Relaxed structures: Pa-3 RuS2(100) on I41/amd In2S3(001)

2 cells of RuS2(100) on 1 of In2S3(001), with [01-1] along [010]; the film is strained by −3.8% and −3.8% in the plane and +1.4% along its normal. The learned potential PET-MAD placed the film on the substrate, for up to three pairs of terminations. DFT then relaxed up to 6 Å on each side of the interface, with the rest of the substrate held and the rest of the film rigid, and the same atoms of each slab alone.

The interface (24 In, 32 Ru and 100 S atoms), relaxed in r2SCAN+rVV10:
156
Lattice="7.6427 0 0 0 7.6427 0 0 0 60.48" pbc="T T F"
S 2.119 3.824 7.607
S 5.523 3.818 7.61
S 5.576 0 8.046
S 2.061 7.64 8.045
In 3.817 1.911 8.172
In 3.82 5.731 8.169
In -0.001 3.821 8.938
In 1.831 0 10.584
In 5.814 0.002 10.584
S 0.002 1.899 10.59
S 7.642 5.744 10.588
S 3.823 1.803 10.696
S 3.821 5.841 10.695
In 3.821 3.821 12.075
S 1.841 0 13.144
S 5.802 0 13.144
In 0 1.763 13.276
In 0 5.88 13.276
S 1.741 3.821 13.419
S 5.902 3.821 13.419
S 0 2.08 15.897
S 0 5.562 15.897
In 2.058 3.821 16.04
In 5.584 3.821 16.04
S 3.821 1.98 16.172
S 3.821 5.662 16.172
In 0 0 17.241
S 1.961 0 18.749
S 5.682 0 18.749
In 3.821 1.911 18.719
S 1.961 3.821 18.689
S 5.682 3.821 18.689
In 3.821 5.732 18.719
In 0 3.821 20.197
S 3.821 1.841 21.266
S 3.821 5.802 21.266
In 2.058 0 21.398
In 5.584 0 21.398
S 0 1.741 21.541
S 0 5.902 21.541
S 1.741 0 24.019
S 5.902 0 24.019
In 0 2.058 24.162
In 0 5.584 24.162
S 1.841 3.821 24.294
S 5.802 3.821 24.294
In 3.82 0.007 25.352
S 7.614 1.895 26.837
S 3.839 2.031 26.777
In 1.802 3.781 26.84
In 5.837 3.868 26.841
S 3.795 5.621 26.773
S 0.034 5.756 26.842
In 0.003 0.007 28.575
In 3.854 2.022 29.325
In 3.77 5.673 29.316
S 1.962 3.77 29.406
S 5.688 3.881 29.384
S 2.175 0.1 29.807
S 5.484 7.53 29.806
S 7.449 1.353 31.618
S 0.564 5.921 31.607
S 4.46 2.14 31.788
S 3.616 5.107 31.785
Ru 1.661 0.22 32.279
Ru 5.529 0.256 32.3
Ru 1.681 4.069 32.326
Ru 5.505 4.058 32.355
S 2.725 2.129 32.941
S 7.429 2.974 32.933
S 6.6 5.968 32.922
S 3.606 6.836 32.931
S 0.869 0.213 34.435
S 1.708 4.88 34.433
S 5.535 1.045 34.459
S 4.694 4.035 34.462
Ru 3.623 2.117 35.125
Ru 7.449 2.118 35.123
Ru 3.626 5.944 35.116
Ru 7.45 5.941 35.115
S 2.557 0.206 35.777
S 1.717 3.182 35.777
S 6.392 4.028 35.782
S 5.54 7.002 35.782
S 7.453 1.269 37.303
S 4.477 2.112 37.306
S 3.632 5.09 37.303
S 0.655 5.933 37.306
Ru 1.721 0.205 37.964
Ru 5.541 0.205 37.964
Ru 1.72 4.027 37.964
Ru 5.542 4.026 37.964
S 2.787 2.119 38.623
S 7.452 2.959 38.622
S 6.608 5.941 38.623
S 3.631 6.78 38.622
S 0.876 0.207 40.153
S 5.543 1.049 40.155
S 4.698 4.029 40.153
S 1.722 4.871 40.155
Ru 3.635 2.114 40.813
Ru 7.453 2.113 40.812
Ru 3.632 5.934 40.812
Ru 7.456 5.936 40.813
S 2.566 0.2 41.47
S 1.724 3.179 41.473
S 6.388 4.021 41.47
S 5.545 7.001 41.473
S 7.453 1.269 43.001
S 4.477 2.112 43.004
S 3.632 5.09 43.001
S 0.655 5.933 43.004
Ru 1.721 0.205 43.662
Ru 5.541 0.205 43.662
Ru 1.72 4.027 43.662
Ru 5.542 4.026 43.662
S 2.787 2.119 44.321
S 7.452 2.959 44.32
S 6.608 5.941 44.321
S 3.631 6.78 44.32
S 0.876 0.207 45.851
S 5.543 1.049 45.853
S 4.698 4.029 45.851
S 1.722 4.871 45.853
Ru 3.635 2.114 46.511
Ru 7.453 2.113 46.51
Ru 3.632 5.934 46.51
Ru 7.456 5.936 46.511
S 2.566 0.2 47.168
S 1.724 3.179 47.171
S 6.388 4.021 47.168
S 5.545 7.001 47.171
S 7.449 1.269 48.696
S 4.476 2.119 48.698
S 3.628 5.091 48.696
S 0.655 5.94 48.698
Ru 1.729 0.214 49.367
Ru 5.532 0.197 49.368
Ru 1.711 4.018 49.368
Ru 5.55 4.036 49.367
S 2.775 2.133 50.039
S 7.435 2.971 50.037
S 6.597 5.955 50.039
S 3.613 6.793 50.037
S 0.837 0.252 51.554
S 5.496 1.09 51.558
S 4.658 4.074 51.554
S 1.675 4.911 51.558
Ru 3.558 2.156 52.095
Ru 7.412 2.19 52.093
Ru 3.59 6.012 52.093
Ru 7.379 5.978 52.095
S 2.497 0.233 52.86
S 1.693 3.247 52.863
S 6.319 4.054 52.86
S 5.514 7.069 52.863

The strained slab of Pa-3 RuS2(100) alone (32 Ru and 64 S atoms), relaxed in r2SCAN+rVV10:
96
Lattice="7.6427 0 0 0 7.6427 0 0 0 34.56" pbc="T T F"
S 7.422 1.357 6.644
S 4.391 2.148 6.644
S 3.601 5.179 6.644
S 0.569 5.969 6.644
Ru 1.642 0.277 7.414
Ru 5.472 0.285 7.414
Ru 1.65 4.106 7.414
Ru 5.464 4.098 7.414
S 2.737 2.183 7.974
S 7.386 3.011 7.974
S 6.558 6.005 7.974
S 3.565 6.833 7.974
S 0.848 0.234 9.479
S 5.514 1.079 9.479
S 4.669 4.055 9.479
S 1.692 4.9 9.479
Ru 3.617 2.138 10.154
Ru 7.431 2.131 10.154
Ru 3.61 5.952 10.154
Ru 7.438 5.959 10.154
S 2.551 0.225 10.825
S 1.701 3.197 10.825
S 6.372 4.046 10.825
S 5.523 7.018 10.825
S 7.441 1.283 12.346
S 4.465 2.126 12.348
S 3.62 5.104 12.346
S 0.643 5.947 12.348
Ru 1.709 0.219 13.006
Ru 5.529 0.219 13.007
Ru 1.708 4.041 13.007
Ru 5.53 4.04 13.006
S 2.775 2.133 13.666
S 7.44 2.973 13.664
S 6.597 5.955 13.666
S 3.619 6.794 13.664
S 0.865 0.221 15.196
S 5.532 1.063 15.198
S 4.686 4.043 15.196
S 1.71 4.885 15.198
Ru 3.623 2.128 15.856
Ru 7.442 2.127 15.855
Ru 3.62 5.948 15.855
Ru 7.444 5.95 15.856
S 2.555 0.214 16.513
S 1.712 3.193 16.516
S 6.376 4.035 16.513
S 5.533 7.015 16.516
S 7.441 1.283 18.044
S 4.465 2.126 18.046
S 3.62 5.104 18.044
S 0.643 5.947 18.046
Ru 1.709 0.219 18.704
Ru 5.529 0.219 18.705
Ru 1.708 4.041 18.705
Ru 5.53 4.04 18.704
S 2.775 2.133 19.364
S 7.44 2.973 19.362
S 6.597 5.955 19.364
S 3.619 6.794 19.362
S 0.865 0.221 20.894
S 5.532 1.063 20.896
S 4.686 4.043 20.894
S 1.71 4.885 20.896
Ru 3.623 2.128 21.554
Ru 7.442 2.127 21.553
Ru 3.62 5.948 21.553
Ru 7.444 5.95 21.554
S 2.555 0.214 22.211
S 1.712 3.193 22.214
S 6.376 4.035 22.211
S 5.533 7.015 22.214
S 7.438 1.283 23.739
S 4.464 2.133 23.741
S 3.616 5.105 23.739
S 0.643 5.954 23.741
Ru 1.717 0.229 24.409
Ru 5.521 0.211 24.41
Ru 1.699 4.032 24.41
Ru 5.539 4.05 24.409
S 2.764 2.147 25.082
S 7.423 2.986 25.079
S 6.585 5.969 25.082
S 3.602 6.807 25.079
S 0.825 0.267 26.597
S 5.484 1.104 26.601
S 4.647 4.088 26.597
S 1.663 4.925 26.601
Ru 3.546 2.171 27.137
Ru 7.4 2.204 27.135
Ru 3.579 6.026 27.135
Ru 7.368 5.992 27.137
S 2.486 0.247 27.903
S 1.681 3.261 27.905
S 6.307 4.068 27.903
S 5.503 7.083 27.905
